Relaxed point defects in ZnO (P63mc)

Each is one defect in a periodic cell, named by the atoms that it adds and removes. Nearby atoms may have rearranged, and its site needn't be the most stable one. Unless it was free, the lattice is the bulk crystal's, which may come from another functional.

Au in place of one Zn atom (AuO36Zn35, charge +1), loosely relaxed in r2SCAN:
72
Lattice="9.7045 0 0 4.8523 8.4044 0 0 0 10.4244" pbc="T T T"
Au 9.286 1.62 0.342
O 6.557 1.876 1.946
O 12.992 7.538 1.942
O 3.319 1.89 1.962
O 4.874 4.68 1.963
O 8.118 4.684 1.966
O 11.389 4.725 1.962
O 6.504 7.481 1.965
O 9.732 7.483 1.966
O 9.928 1.99 2.213
Zn 4.92 0.942 2.587
Zn 3.26 3.745 2.619
Zn 6.493 3.76 2.586
Zn 4.887 6.543 2.583
Zn 8.116 6.547 2.616
Zn 11.368 6.585 2.588
Zn 1.801 0.893 2.674
Zn 8.155 0.971 2.663
Zn 9.767 3.904 2.672
O 1.672 0.928 4.623
O 4.87 0.948 4.558
O 8.124 0.951 4.598
O 3.249 3.742 4.594
O 6.496 3.757 4.557
O 9.731 3.779 4.622
O 4.886 6.544 4.555
O 8.107 6.547 4.587
O 11.341 6.543 4.56
Zn 6.476 1.898 5.172
Zn 9.772 1.902 5.183
Zn 4.877 4.681 5.198
Zn 8.099 4.685 5.238
Zn 6.491 7.466 5.24
Zn 9.731 7.486 5.197
Zn 12.969 7.455 5.169
Zn 3.276 1.885 5.251
Zn 11.358 4.694 5.254
O 6.417 1.88 7.14
O 12.923 7.415 7.136
O 3.206 1.854 7.224
O 9.698 1.86 7.158
O 11.297 4.647 7.226
O 4.838 4.66 7.175
O 8.081 4.658 7.21
O 6.458 7.468 7.211
O 9.704 7.47 7.177
Zn 8.056 0.912 7.569
Zn 1.58 0.934 7.84
Zn 4.834 0.924 7.812
Zn 3.23 3.73 7.82
Zn 6.453 3.732 7.804
Zn 9.685 3.697 7.841
Zn 4.841 6.522 7.802
Zn 8.087 6.534 7.801
Zn 11.303 6.522 7.81
O 7.909 0.829 9.515
O 1.587 0.9 9.815
O 4.814 0.93 9.795
O 3.215 3.724 9.794
O 6.453 3.734 9.786
O 9.659 3.726 9.814
O 4.845 6.523 9.784
O 8.091 6.538 9.781
O 11.3 6.502 9.793
Zn 3.186 1.866 10.42
Zn 6.413 1.881 10.384
Zn 11.293 4.624 10.421
Zn 4.829 4.655 10.416
Zn 8.062 4.687 10.412
Zn 6.474 7.437 10.411
Zn 12.922 7.411 10.381
Zn 9.7 7.466 10.418

Au in place of one Zn atom (AuO36Zn35, charge +3), loosely relaxed in r2SCAN:
72
Lattice="9.7045 0 0 4.8523 8.4044 0 0 0 10.4244" pbc="T T T"
Zn 3.142 1.941 0.014
Zn 6.42 7.446 0.027
Zn 6.133 2.042 0.11
Zn 13.004 7.26 0.071
Au 9.318 2.724 0.688
O 8.309 4.373 1.778
O 3.169 1.824 1.95
O 4.929 4.603 1.945
O 11.377 4.671 1.93
O 6.44 1.784 1.967
O 6.501 7.375 1.965
O 9.716 7.422 1.95
O 12.975 7.442 1.971
O 9.602 1.824 2.449
Zn 1.615 0.827 2.631
Zn 4.769 0.873 2.621
Zn 3.283 3.702 2.592
Zn 6.545 3.676 2.593
Zn 4.874 6.46 2.626
Zn 8.137 6.481 2.567
Zn 11.339 6.529 2.616
Zn 7.949 0.806 2.768
Zn 9.94 3.894 2.951
O 6.485 3.714 4.537
O 8.095 6.476 4.507
O 1.623 0.886 4.587
O 4.812 0.903 4.567
O 3.227 3.714 4.55
O 4.856 6.493 4.572
O 11.318 6.506 4.568
O 8.015 0.876 4.726
O 9.722 3.767 4.802
Zn 9.702 1.826 5.116
Zn 3.215 1.861 5.204
Zn 6.38 1.871 5.202
Zn 4.852 4.627 5.191
Zn 6.485 7.417 5.176
Zn 9.699 7.436 5.188
Zn 12.946 7.369 5.221
Zn 8.035 4.672 5.268
Zn 11.412 4.692 5.307
O 9.674 1.876 7.127
O 6.442 7.463 7.146
O 3.19 1.873 7.185
O 6.424 1.857 7.212
O 4.809 4.637 7.161
O 8.016 4.701 7.218
O 12.935 7.435 7.219
O 9.694 7.483 7.154
O 11.313 4.695 7.251
Zn 8.066 0.916 7.393
Zn 1.565 0.926 7.652
Zn 9.665 3.734 7.665
Zn 4.791 0.925 7.777
Zn 3.206 3.724 7.818
Zn 6.419 3.726 7.765
Zn 4.861 6.494 7.758
Zn 8.076 6.583 7.755
Zn 11.282 6.562 7.811
O 9.575 4.032 9.614
O 1.501 0.933 9.714
O 4.87 6.511 9.745
O 8.062 6.721 9.74
O 4.744 0.995 9.768
O 6.413 3.746 9.758
O 3.15 3.768 9.801
O 11.338 6.675 9.79
O 9.786 1.084 10.122
Zn 7.887 4.898 10.22
Zn 4.779 4.668 10.41
Zn 11.277 4.782 10.366
Zn 9.701 7.545 10.417

Au in place of one Zn atom (AuO36Zn35, charge -1), loosely relaxed in r2SCAN:
72
Lattice="9.7045 0 0 4.8523 8.4044 0 0 0 10.4244" pbc="T T T"
Zn 3.249 1.863 0.008
Zn 4.844 4.669 0.001
Zn 6.475 7.452 0.018
Au 10.208 1.575 0.427
O 3.269 1.859 2.007
O 6.425 1.875 1.968
O 4.837 4.666 1.977
O 8.045 4.682 1.97
O 11.325 4.672 1.978
O 6.487 7.43 2.015
O 9.716 7.453 1.97
O 12.933 7.455 1.975
O 9.56 1.942 2.362
Zn 1.638 0.914 2.628
Zn 4.855 0.903 2.608
Zn 7.966 0.885 2.632
Zn 3.223 3.727 2.597
Zn 6.452 3.727 2.603
Zn 9.678 3.849 2.632
Zn 4.842 6.529 2.595
Zn 8.109 6.526 2.61
Zn 11.327 6.526 2.607
O 1.628 0.927 4.6
O 4.858 0.915 4.581
O 8.033 0.91 4.611
O 3.231 3.747 4.573
O 6.462 3.736 4.582
O 9.698 3.791 4.612
O 4.837 6.528 4.57
O 8.104 6.535 4.583
O 11.318 6.536 4.583
Zn 9.669 1.887 5.111
Zn 3.258 1.881 5.181
Zn 6.448 1.877 5.241
Zn 4.848 4.67 5.218
Zn 8.066 4.679 5.244
Zn 11.331 4.678 5.24
Zn 6.468 7.442 5.174
Zn 9.712 7.465 5.245
Zn 12.936 7.46 5.233
O 3.258 1.875 7.138
O 9.673 1.872 7.092
O 6.459 7.414 7.131
O 6.447 1.867 7.194
O 4.832 4.661 7.187
O 8.058 4.662 7.197
O 11.317 4.663 7.196
O 9.698 7.459 7.212
O 12.935 7.456 7.19
Zn 1.589 0.925 7.607
Zn 4.839 0.928 7.843
Zn 8.097 0.943 7.833
Zn 3.214 3.717 7.827
Zn 6.448 3.725 7.83
Zn 9.684 3.697 7.836
Zn 4.843 6.53 7.827
Zn 8.07 6.524 7.841
Zn 11.322 6.526 7.849
O 1.853 0.783 9.501
O 7.98 0.88 9.737
O 9.693 3.854 9.738
O 4.856 0.924 9.809
O 3.245 3.725 9.796
O 6.443 3.74 9.796
O 4.86 6.524 9.797
O 8.084 6.524 9.806
O 11.342 6.522 9.812
Zn 6.499 1.868 10.408
Zn 8.091 4.632 10.408
Zn 11.303 4.634 10.409
Zn 9.716 7.45 10.403
Zn 12.958 7.501 10.407

Au in place of one Zn atom (AuO36Zn35, charge +2, atomic moments summing to 0.9 μB), loosely relaxed in r2SCAN:
72
Lattice="9.7045 0 0 4.8523 8.4044 0 0 0 10.4244" pbc="T T T"
Zn 13.145 7.423 0.042
Zn 9.724 7.499 0.011
Zn 6.055 2.018 0.13
Zn 6.483 7.258 0.054
Au 9.615 2.594 0.539
O 3.134 1.832 1.932
O 11.292 4.72 1.945
O 6.407 1.84 1.987
O 4.809 4.612 1.961
O 8.035 4.689 1.974
O 6.433 7.415 1.983
O 9.69 7.483 1.973
O 12.951 7.483 1.959
O 9.636 1.799 2.397
Zn 4.751 0.921 2.641
Zn 3.165 3.709 2.585
Zn 6.44 3.731 2.635
Zn 4.819 6.472 2.632
Zn 8.086 6.551 2.621
Zn 11.315 6.58 2.613
Zn 1.613 0.831 2.677
Zn 7.948 0.868 2.723
Zn 9.679 3.912 2.75
O 3.208 3.72 4.547
O 1.637 0.894 4.632
O 4.835 0.942 4.594
O 6.458 3.708 4.59
O 4.836 6.498 4.587
O 8.1 6.539 4.571
O 11.332 6.573 4.571
O 8.04 0.914 4.688
O 9.708 3.81 4.655
Zn 9.713 1.892 5.061
Zn 3.226 1.88 5.22
Zn 4.827 4.627 5.204
Zn 8.038 4.692 5.215
Zn 11.363 4.722 5.216
Zn 6.465 7.419 5.194
Zn 12.953 7.433 5.249
Zn 9.705 7.473 5.216
Zn 6.424 1.87 5.266
O 9.756 1.93 7.063
O 3.228 1.862 7.203
O 4.838 4.604 7.175
O 8.043 4.672 7.171
O 11.365 4.741 7.177
O 6.476 7.41 7.155
O 9.718 7.474 7.189
O 12.997 7.481 7.245
O 6.497 1.821 7.286
Zn 8.196 0.964 7.54
Zn 1.6 0.889 7.588
Zn 9.719 3.783 7.641
Zn 4.826 0.915 7.816
Zn 3.205 3.726 7.81
Zn 6.465 3.723 7.803
Zn 4.889 6.464 7.783
Zn 8.107 6.528 7.791
Zn 11.34 6.586 7.824
O 1.361 0.649 9.61
O 9.713 4.069 9.572
O 9.582 0.808 9.782
O 4.662 0.96 9.8
O 3.132 3.696 9.794
O 6.46 3.703 9.791
O 4.893 6.386 9.758
O 8.129 6.578 9.768
O 11.438 6.755 9.804
Zn 2.993 1.858 10.412
Zn 4.777 4.574 10.423
Zn 8.013 4.742 10.405
Zn 11.36 4.859 10.383

Au in place of one Zn atom (AuO70Zn69, atomic moments summing to 0.9 μB), relaxed in r2SCAN:
140
Lattice="9.7045 5.6029 -5.2122 3.2348 11.2058 5.2122 11.322 -2.8015 5.2122" pbc="T T T"
O 8.083 4.684 -3.244
O 11.33 4.667 -3.225
O 9.862 7.562 -2.92
Zn 6.465 3.74 -2.61
Zn 9.708 3.747 -2.606
Zn 8.095 6.543 -2.56
Zn 11.46 6.494 -2.537
O 1.661 0.899 -0.636
O 6.478 3.746 -0.635
O 9.706 3.738 -0.63
O 12.932 3.726 -0.63
O 16.139 3.728 -0.644
O 8.097 6.544 -0.608
O 11.362 6.525 -0.567
O 14.567 6.537 -0.632
O 12.945 9.342 -0.626
O 9.713 9.382 -0.569
O 11.327 12.149 -0.633
Zn 3.215 1.869 0
Zn 6.472 1.876 -0.007
Zn 9.709 1.868 0.003
Zn 12.935 1.863 0.008
Zn 4.856 4.671 -0.004
Zn 8.095 4.669 0.009
Zn 11.323 4.654 0.024
Zn 14.536 4.675 -0.003
Zn 17.745 4.67 -0.026
Zn 6.472 7.478 0.009
Zn 9.735 7.491 -0.02
Zn 12.972 7.487 0.023
Zn 16.182 7.479 -0.015
Zn 8.073 10.281 0.022
Zn 11.351 10.293 0.022
Zn 14.564 10.279 -0.009
Zn 12.949 13.078 -0.016
Au 20.597 4.417 0.364
O 4.842 -0.936 1.97
O 3.288 1.88 1.98
O 6.491 1.877 1.969
O 9.718 1.859 1.972
O 12.936 1.859 1.979
O 16.174 1.868 1.964
O 1.653 4.711 1.979
O 4.863 4.677 1.972
O 8.098 4.673 1.98
O 11.324 4.655 1.995
O 14.559 4.661 1.973
O 17.802 4.661 1.967
O 6.478 7.48 1.98
O 9.715 7.478 1.964
O 12.952 7.471 1.997
O 16.187 7.464 1.963
O 19.41 7.481 1.987
O 8.074 10.283 1.993
O 11.326 10.285 1.996
O 14.555 10.274 1.972
O 17.783 10.276 1.965
O 9.696 13.08 1.973
O 12.937 13.091 1.962
O 16.172 13.066 1.964
Zn 4.893 0.927 2.6
Zn 8.103 0.928 2.587
Zn 11.327 0.903 2.635
Zn 14.558 0.936 2.608
Zn 3.245 3.743 2.605
Zn 6.477 3.742 2.592
Zn 9.703 3.719 2.614
Zn 12.943 3.722 2.614
Zn 16.175 3.73 2.602
Zn 4.86 6.542 2.592
Zn 8.102 6.546 2.591
Zn 11.321 6.53 2.592
Zn 14.574 6.528 2.596
Zn 17.801 6.536 2.605
Zn 6.454 9.347 2.614
Zn 9.697 9.343 2.592
Zn 12.94 9.341 2.609
Zn 16.175 9.333 2.59
Zn 19.394 9.356 2.606
Zn 14.55 12.147 2.589
Zn 17.784 12.137 2.602
Zn 8.076 12.151 2.613
Zn 11.321 12.16 2.595
Zn 16.181 14.921 2.606
Zn 21.057 6.678 2.673
O 9.496 -1.988 4.314
O 8.083 0.927 4.569
O 14.565 0.939 4.585
O 11.311 0.991 4.577
O 6.469 3.738 4.572
O 9.691 3.735 4.587
O 12.948 3.734 4.589
O 16.186 3.737 4.576
O 4.853 6.537 4.572
O 8.084 6.536 4.569
O 11.303 6.52 4.567
O 14.573 6.53 4.567
O 17.793 6.537 4.581
O 3.226 9.34 4.568
O 6.46 9.328 4.587
O 9.68 9.331 4.566
O 12.928 9.333 4.589
O 16.177 9.334 4.563
O 19.396 9.338 4.582
O 8.09 12.148 4.589
O 14.554 12.148 4.562
O 17.779 12.134 4.577
O 21.002 12.113 4.568
O 11.324 12.158 4.567
Zn 12.929 1.848 5.211
Zn 9.7 1.863 5.211
Zn 8.084 4.675 5.199
Zn 11.317 4.654 5.203
Zn 14.565 4.667 5.205
Zn 12.935 7.437 5.156
Zn 6.472 7.466 5.199
Zn 9.699 7.468 5.202
Zn 16.175 7.476 5.215
Zn 4.844 10.273 5.211
Zn 8.071 10.276 5.203
Zn 11.29 10.286 5.157
Zn 14.564 10.28 5.166
Zn 17.783 10.272 5.22
Zn 21.02 10.251 5.208
Zn 22.62 13.033 5.189
Zn 19.397 13.067 5.194
O 12.931 7.425 7.125
O 11.278 10.289 7.126
O 14.56 10.275 7.14
O 11.314 4.663 7.183
O 14.574 4.685 7.181
O 9.695 7.467 7.18
O 16.173 7.488 7.184
O 17.78 10.275 7.192
Zn 12.921 9.328 7.597
Zn 12.953 3.774 7.811
Zn 11.314 6.534 7.799
Zn 14.558 6.554 7.799
Zn 9.697 9.334 7.8
Zn 16.149 9.358 7.846
